Relaxed structures from a DFT study of SiMe3Cl adsorbed on hydroxylated monoclinic HfO2(001), with 7.6 bridging OH per nm²

They can include metastable forms and reference structures, such as a clean host or a free molecule. Learned potentials proposed many of the starting structures, and made any amorphous part.

A slab (C3ClH25Hf32O72Si), relaxed in r2SCAN+rVV10 with the first 36 atoms held:
134
Lattice="10.179 0 0 0 10.3684 0 0 0 32" pbc="T T F"
H 3.292 1.962 5
H 8.381 1.962 5.001
H 3.289 7.146 5
H 8.379 7.145 5
O 3.831 1.323 5.473
O 8.92 1.323 5.473
O 3.829 6.508 5.472
O 8.919 6.507 5.472
H 0.565 0.193 5.641
H 5.654 0.192 5.641
H 0.564 5.377 5.64
H 5.653 5.374 5.643
O 4.339 3.885 5.775
O 9.429 3.885 5.775
O 4.34 9.069 5.774
O 9.429 9.069 5.774
O 1.188 0.791 6.1
O 6.277 0.791 6.099
O 1.187 5.975 6.099
O 6.276 5.973 6.1
Hf 2.993 4.966 6.691
Hf 8.083 4.966 6.691
Hf 2.994 10.15 6.691
Hf 8.083 10.15 6.691
Hf 5.069 2.405 6.925
Hf 10.159 2.406 6.925
Hf 5.069 7.59 6.924
Hf 10.158 7.59 6.924
O 1.733 3.438 7.218
O 6.823 3.437 7.218
O 1.733 8.621 7.218
O 6.823 8.621 7.218
O 3.591 1.225 8.029
O 8.681 1.225 8.029
O 3.591 6.409 8.028
O 8.681 6.409 8.028
O 4.032 3.887 8.315
O 9.125 3.887 8.312
O 4.034 9.071 8.31
O 9.123 9.072 8.312
O 0.814 1.644 8.835
O 5.905 1.642 8.833
O 0.816 6.827 8.835
O 5.904 6.827 8.834
Hf 2.461 2.773 9.205
Hf 7.553 2.771 9.202
Hf 2.463 7.956 9.202
Hf 7.552 7.955 9.202
Hf 4.699 0.218 9.654
Hf 9.787 0.218 9.655
Hf 4.699 5.402 9.656
Hf 9.793 5.4 9.657
O 6.387 4.258 9.944
O 1.296 9.443 9.944
O 6.385 9.441 9.947
O 1.3 4.259 9.953
O 3.129 1.327 10.598
O 8.219 1.328 10.597
O 3.129 6.51 10.599
O 8.221 6.511 10.597
O 3.622 3.841 10.886
O 8.715 3.838 10.877
O 3.622 9.021 10.871
O 8.708 9.024 10.876
O 0.363 0.905 11.531
O 5.449 0.904 11.532
O 0.364 6.086 11.537
O 5.452 6.088 11.532
Hf 7.143 4.944 11.818
Hf 2.063 4.953 11.832
Hf 2.056 10.135 11.814
Hf 7.142 10.13 11.82
Hf 4.286 2.4 12.276
Hf 9.383 2.401 12.272
Hf 4.289 7.583 12.272
Hf 9.367 7.579 12.269
O 0.874 3.502 12.629
O 5.955 3.498 12.618
O 0.85 8.696 12.62
O 5.946 8.695 12.631
O 2.708 1.288 13.172
O 7.811 1.275 13.168
O 2.719 6.474 13.178
O 7.787 6.46 13.169
O 8.264 3.94 13.434
O 3.167 9.138 13.422
O 8.258 9.125 13.443
O 3.186 3.966 13.468
O 5.005 1.743 14.262
O 10.095 1.756 14.276
O 4.99 6.948 14.277
O 10.072 6.946 14.253
Hf 6.773 2.748 14.53
Hf 1.68 2.764 14.549
Hf 1.663 7.944 14.521
Hf 6.765 7.943 14.553
Hf 3.747 0.205 14.781
Hf 8.842 0.209 14.79
Hf 3.741 5.419 14.841
Hf 8.829 5.396 14.785
O 0.474 4.402 15.33
O 5.569 4.357 15.311
O 0.489 9.581 15.346
O 5.573 9.586 15.341
O 2.401 1.278 15.72
O 7.494 1.287 15.717
H 1.103 5.08 15.681
O 2.267 6.423 15.69
O 7.511 6.492 15.723
H 1.116 10.204 15.772
H 6.195 10.197 15.786
H 6.156 4.91 15.859
O 2.92 3.835 16.021
O 7.999 3.846 15.996
O 2.945 8.988 15.967
O 8.013 9.039 16.005
H 3.499 3.176 16.414
H 8.542 3.197 16.45
H 3.538 8.365 16.402
H 8.545 8.375 16.451
Cl 4.809 6.565 17.597
H 1.497 7.422 17.913
H 2.223 4.459 18.234
H 2.412 8.688 18.732
C 2.028 7.671 18.832
C 2.725 4.697 19.173
Si 3.367 6.433 19.153
H 3.531 3.974 19.319
H 1.319 7.653 19.665
H 2.013 4.579 19.994
H 4.765 7.844 20.627
C 4.34 6.84 20.684
H 5.159 6.134 20.83
H 3.693 6.795 21.563

A slab (C3ClH25Hf32O72Si), relaxed in r2SCAN+rVV10 with the first 36 atoms held:
134
Lattice="10.179 0 0 0 10.3684 0 0 0 32" pbc="T T F"
H 3.292 1.962 5
H 8.381 1.962 5.001
H 3.289 7.146 5
H 8.379 7.145 5
O 3.831 1.323 5.473
O 8.92 1.323 5.473
O 3.829 6.508 5.472
O 8.919 6.507 5.472
H 0.565 0.193 5.641
H 5.654 0.192 5.641
H 0.564 5.377 5.64
H 5.653 5.374 5.643
O 4.339 3.885 5.775
O 9.429 3.885 5.775
O 4.34 9.069 5.774
O 9.429 9.069 5.774
O 1.188 0.791 6.1
O 6.277 0.791 6.099
O 1.187 5.975 6.099
O 6.276 5.973 6.1
Hf 2.993 4.966 6.691
Hf 8.083 4.966 6.691
Hf 2.994 10.15 6.691
Hf 8.083 10.15 6.691
Hf 5.069 2.405 6.925
Hf 10.159 2.406 6.925
Hf 5.069 7.59 6.924
Hf 10.158 7.59 6.924
O 1.733 3.438 7.218
O 6.823 3.437 7.218
O 1.733 8.621 7.218
O 6.823 8.621 7.218
O 3.591 1.225 8.029
O 8.681 1.225 8.029
O 3.591 6.409 8.028
O 8.681 6.409 8.028
O 4.032 3.887 8.315
O 9.125 3.887 8.312
O 4.034 9.071 8.31
O 9.123 9.072 8.312
O 0.814 1.644 8.835
O 5.905 1.642 8.833
O 0.815 6.827 8.835
O 5.904 6.827 8.834
Hf 2.461 2.773 9.205
Hf 7.553 2.771 9.202
Hf 2.463 7.956 9.202
Hf 7.552 7.955 9.201
Hf 4.699 0.218 9.654
Hf 9.787 0.218 9.655
Hf 4.699 5.402 9.655
Hf 9.793 5.401 9.657
O 6.387 4.258 9.944
O 1.296 9.443 9.944
O 6.385 9.441 9.947
O 1.3 4.259 9.953
O 3.129 1.328 10.597
O 8.219 1.328 10.597
O 3.129 6.51 10.598
O 8.221 6.511 10.597
O 3.622 3.841 10.886
O 8.715 3.838 10.877
O 3.622 9.021 10.871
O 8.708 9.024 10.876
O 0.362 0.905 11.531
O 5.449 0.905 11.532
O 0.364 6.086 11.537
O 5.452 6.088 11.532
Hf 7.143 4.944 11.818
Hf 2.062 4.953 11.831
Hf 2.056 10.135 11.814
Hf 7.142 10.131 11.82
Hf 4.286 2.401 12.276
Hf 9.383 2.402 12.272
Hf 4.289 7.583 12.272
Hf 9.367 7.579 12.269
O 0.874 3.503 12.629
O 5.954 3.498 12.618
O 0.85 8.697 12.619
O 5.946 8.695 12.63
O 2.707 1.288 13.172
O 7.811 1.275 13.168
O 2.719 6.474 13.177
O 7.787 6.46 13.169
O 8.264 3.94 13.434
O 3.167 9.138 13.421
O 8.258 9.126 13.442
O 3.185 3.966 13.467
O 5.005 1.744 14.263
O 10.095 1.757 14.276
O 4.99 6.949 14.276
O 10.071 6.946 14.253
Hf 6.773 2.749 14.531
Hf 1.68 2.764 14.549
Hf 1.662 7.944 14.521
Hf 6.765 7.944 14.552
Hf 3.747 0.206 14.781
Hf 8.841 0.209 14.79
Hf 3.741 5.419 14.84
Hf 8.829 5.397 14.785
O 0.474 4.402 15.33
O 5.569 4.359 15.312
O 0.489 9.582 15.345
O 5.573 9.586 15.339
O 2.401 1.279 15.72
O 7.493 1.288 15.716
H 1.103 5.079 15.681
O 2.268 6.423 15.688
O 7.51 6.492 15.722
H 1.115 10.204 15.771
H 6.195 10.198 15.784
H 6.157 4.913 15.857
O 2.92 3.836 16.023
O 7.999 3.846 15.996
O 2.944 8.989 15.967
O 8.012 9.039 16.004
H 3.501 3.177 16.412
H 8.543 3.197 16.448
H 3.538 8.366 16.401
H 8.544 8.376 16.451
Cl 4.805 6.579 17.599
H 1.47 7.367 17.893
H 2.269 4.431 18.258
H 2.352 8.668 18.693
C 1.992 7.645 18.808
C 2.761 4.694 19.196
Si 3.36 6.445 19.152
H 3.584 3.994 19.356
H 1.283 7.622 19.641
H 2.048 4.569 20.015
H 4.722 7.915 20.6
C 4.318 6.904 20.678
H 5.15 6.218 20.844
H 3.667 6.867 21.555

A slab (C3ClH25Hf32O72Si), relaxed in r2SCAN+rVV10 with the first 36 atoms held:
134
Lattice="10.179 0 0 0 10.3684 0 0 0 32" pbc="T T F"
H 3.292 1.962 5
H 8.381 1.962 5.001
H 3.289 7.146 5
H 8.379 7.145 5
O 3.831 1.323 5.473
O 8.92 1.323 5.473
O 3.829 6.508 5.472
O 8.919 6.507 5.472
H 0.565 0.193 5.641
H 5.654 0.192 5.641
H 0.564 5.377 5.64
H 5.653 5.374 5.643
O 4.339 3.885 5.775
O 9.429 3.885 5.775
O 4.34 9.069 5.774
O 9.429 9.069 5.774
O 1.188 0.791 6.1
O 6.277 0.791 6.099
O 1.187 5.975 6.099
O 6.276 5.973 6.1
Hf 2.993 4.966 6.691
Hf 8.083 4.966 6.691
Hf 2.994 10.15 6.691
Hf 8.083 10.15 6.691
Hf 5.069 2.405 6.925
Hf 10.159 2.406 6.925
Hf 5.069 7.59 6.924
Hf 10.158 7.59 6.924
O 1.733 3.438 7.218
O 6.823 3.437 7.218
O 1.733 8.621 7.218
O 6.823 8.621 7.218
O 3.591 1.225 8.029
O 8.681 1.225 8.029
O 3.591 6.409 8.028
O 8.681 6.409 8.028
O 4.033 3.886 8.307
O 9.125 3.886 8.306
O 4.037 9.073 8.311
O 9.123 9.071 8.315
O 0.818 1.639 8.833
O 5.899 1.651 8.844
O 0.817 6.825 8.829
O 5.9 6.837 8.839
Hf 2.466 2.766 9.2
Hf 7.555 2.772 9.2
Hf 2.462 7.958 9.198
Hf 7.549 7.962 9.208
Hf 4.7 5.397 9.646
Hf 9.783 5.405 9.65
Hf 4.712 0.21 9.668
Hf 9.788 0.218 9.655
O 1.287 4.247 9.943
O 6.395 4.268 9.929
O 1.298 9.447 9.946
O 6.404 9.458 9.947
O 3.122 1.324 10.629
O 8.221 1.327 10.599
O 3.132 6.51 10.582
O 8.213 6.513 10.6
O 3.614 3.833 10.861
O 8.712 3.838 10.865
O 3.623 9.025 10.867
O 8.72 9.027 10.891
O 0.367 0.91 11.531
O 0.36 6.089 11.514
O 5.442 6.069 11.531
O 5.443 0.875 11.557
Hf 7.143 4.945 11.808
Hf 2.056 4.958 11.791
Hf 2.041 10.124 11.822
Hf 7.178 10.144 11.853
Hf 4.318 7.595 12.25
Hf 4.26 2.377 12.273
Hf 9.366 2.396 12.271
Hf 9.367 7.579 12.281
O 5.926 3.482 12.578
O 0.891 8.64 12.591
O 6.005 8.661 12.59
O 0.851 3.541 12.658
O 2.735 6.458 13.136
O 7.819 1.308 13.174
O 7.794 6.47 13.171
O 2.631 1.266 13.265
O 3.168 3.931 13.415
O 8.235 3.962 13.406
O 3.203 9.134 13.414
O 8.306 9.156 13.494
O 4.915 1.757 14.234
O 10.087 1.79 14.246
O 10.106 6.863 14.237
O 4.996 6.979 14.246
Hf 6.713 2.748 14.503
Hf 1.635 2.799 14.509
Hf 1.678 7.896 14.493
Hf 6.8 7.934 14.53
Hf 3.783 5.401 14.722
Hf 3.757 0.159 14.786
Hf 8.807 5.358 14.799
Hf 8.839 0.277 14.942
O 0.548 9.524 15.171
O 5.547 9.592 15.244
O 5.593 4.436 15.267
O 0.477 4.414 15.366
H 6.197 10.336 15.494
O 7.181 1.17 15.605
H 1.114 5.122 15.622
H 6.232 5.096 15.643
O 2.413 6.431 15.696
O 7.4 6.384 15.699
O 2.413 1.278 15.942
O 8.041 3.709 15.92
O 2.96 3.828 15.884
O 8.031 8.947 15.945
O 2.932 8.982 15.969
H 0.942 9.917 15.964
H 3.45 8.322 16.435
H 8.52 3.088 16.49
H 2.631 4.055 16.758
H 7.935 8.902 16.899
H 5.185 0.884 17.336
Cl 9.591 1.031 17.264
H 4.895 2.623 17.262
Si 2.73 1.427 17.611
C 4.576 1.697 17.744
H 1.058 3.324 17.782
H 1.423 9.755 18.299
C 1.838 2.881 18.403
H 3.164 9.526 18.523
C 2.349 10.248 18.586
H 2.542 3.661 18.713
H 4.847 1.757 18.803
H 1.331 2.533 19.305
H 2.249 0.174 19.635

A slab (C3ClH25Hf32O72Si), relaxed in r2SCAN+rVV10 with the first 36 atoms held:
134
Lattice="10.179 0 0 0 10.3684 0 0 0 32" pbc="T T F"
H 3.292 1.962 5
H 8.381 1.962 5.001
H 3.289 7.146 5
H 8.379 7.145 5
O 3.831 1.323 5.473
O 8.92 1.323 5.473
O 3.829 6.508 5.472
O 8.919 6.507 5.472
H 0.565 0.193 5.641
H 5.654 0.192 5.641
H 0.564 5.377 5.64
H 5.653 5.374 5.643
O 4.339 3.885 5.775
O 9.429 3.885 5.775
O 4.34 9.069 5.774
O 9.429 9.069 5.774
O 1.188 0.791 6.1
O 6.277 0.791 6.099
O 1.187 5.975 6.099
O 6.276 5.973 6.1
Hf 2.993 4.966 6.691
Hf 8.083 4.966 6.691
Hf 2.994 10.15 6.691
Hf 8.083 10.15 6.691
Hf 5.069 2.405 6.925
Hf 10.159 2.406 6.925
Hf 5.069 7.59 6.924
Hf 10.158 7.59 6.924
O 1.733 3.438 7.218
O 6.823 3.437 7.218
O 1.733 8.621 7.218
O 6.823 8.621 7.218
O 3.591 1.225 8.029
O 8.681 1.225 8.029
O 3.591 6.409 8.028
O 8.681 6.409 8.028
O 4.035 3.886 8.306
O 9.123 3.886 8.307
O 4.034 9.071 8.315
O 9.126 9.073 8.312
O 5.907 1.638 8.833
O 0.809 1.651 8.845
O 0.81 6.837 8.84
O 5.906 6.825 8.829
Hf 2.465 2.772 9.2
Hf 7.555 2.766 9.199
Hf 2.459 7.962 9.207
Hf 7.552 7.958 9.198
Hf 4.694 5.405 9.65
Hf 9.789 5.397 9.646
Hf 4.699 0.218 9.655
Hf 9.801 0.211 9.668
O 6.376 4.247 9.943
O 1.305 4.268 9.929
O 6.388 9.447 9.947
O 1.314 9.458 9.947
O 3.131 1.328 10.599
O 8.212 1.324 10.629
O 3.123 6.513 10.6
O 8.221 6.511 10.582
O 3.623 3.838 10.865
O 8.703 3.833 10.861
O 3.631 9.028 10.891
O 8.712 9.025 10.867
O 5.456 0.911 11.531
O 0.353 6.069 11.531
O 5.45 6.089 11.513
O 0.354 0.875 11.557
Hf 2.054 4.945 11.809
Hf 7.145 4.958 11.791
Hf 7.131 10.124 11.822
Hf 2.089 10.144 11.853
Hf 9.408 7.596 12.25
Hf 4.277 2.397 12.271
Hf 9.349 2.378 12.273
Hf 4.278 7.579 12.281
O 0.837 3.482 12.579
O 5.981 8.641 12.591
O 0.915 8.662 12.59
O 5.941 3.541 12.658
O 7.825 6.458 13.136
O 2.73 1.309 13.174
O 2.705 6.47 13.171
O 7.721 1.267 13.265
O 8.257 3.931 13.415
O 3.146 3.962 13.406
O 8.293 9.134 13.414
O 3.217 9.156 13.493
O 4.998 1.79 14.246
O 10.005 1.757 14.234
O 5.016 6.863 14.237
O 10.086 6.979 14.246
Hf 1.623 2.748 14.503
Hf 6.725 2.8 14.51
Hf 1.71 7.935 14.53
Hf 6.768 7.896 14.492
Hf 8.873 5.402 14.722
Hf 8.847 0.16 14.786
Hf 3.717 5.359 14.8
Hf 3.75 0.278 14.942
O 5.638 9.525 15.171
O 0.458 9.592 15.245
O 0.503 4.436 15.267
O 5.566 4.415 15.366
H 1.108 10.336 15.495
O 2.091 1.17 15.605
H 1.142 5.096 15.643
H 6.203 5.123 15.622
O 2.311 6.385 15.699
O 7.503 6.431 15.696
O 7.505 1.28 15.943
O 2.951 3.71 15.92
O 8.05 3.829 15.885
O 2.942 8.947 15.945
O 8.02 8.983 15.969
H 6.031 9.916 15.965
H 8.537 8.322 16.437
H 3.431 3.088 16.489
H 7.719 4.059 16.758
H 2.846 8.902 16.899
H 0.1 0.891 17.339
Cl 4.503 1.032 17.263
H 9.988 2.631 17.266
Si 7.823 1.432 17.612
C 9.668 1.704 17.747
H 6.147 3.326 17.782
H 6.517 9.76 18.302
C 6.928 2.885 18.404
H 8.259 9.532 18.525
C 7.444 10.253 18.587
H 7.632 3.666 18.713
H 9.938 1.763 18.806
H 6.423 2.536 19.305
H 7.345 0.181 19.637
